Relaxed point defects in La2PdGa (Amm2)

Each is one defect in a periodic cell, named by the atoms that it adds and removes. Nearby atoms may have rearranged, and its site needn't be the most stable one. Unless it was free, the lattice is the bulk crystal's, which may come from another functional.

One interstitial H atom (Ga2HLa4Pd2), relaxed in r2SCAN with the lattice free:
9
Lattice="4.6045 3.8488 0.0439 4.6048 -3.8484 -0.0441 0.0001 -5.8315 -6.1176" pbc="T T T"
Ga 2.29 -3.403 -5.479
Ga 6.895 -4.319 -5.397
La 4.286 -5.776 -4.606
La 4.898 -1.928 -4.562
H 6.895 -1.907 -3.268
La 2.29 -3.731 -2.095
La 2.29 0.047 -1.809
Pd 4.552 -1.85 -0.879
Pd 4.633 1.998 -0.835
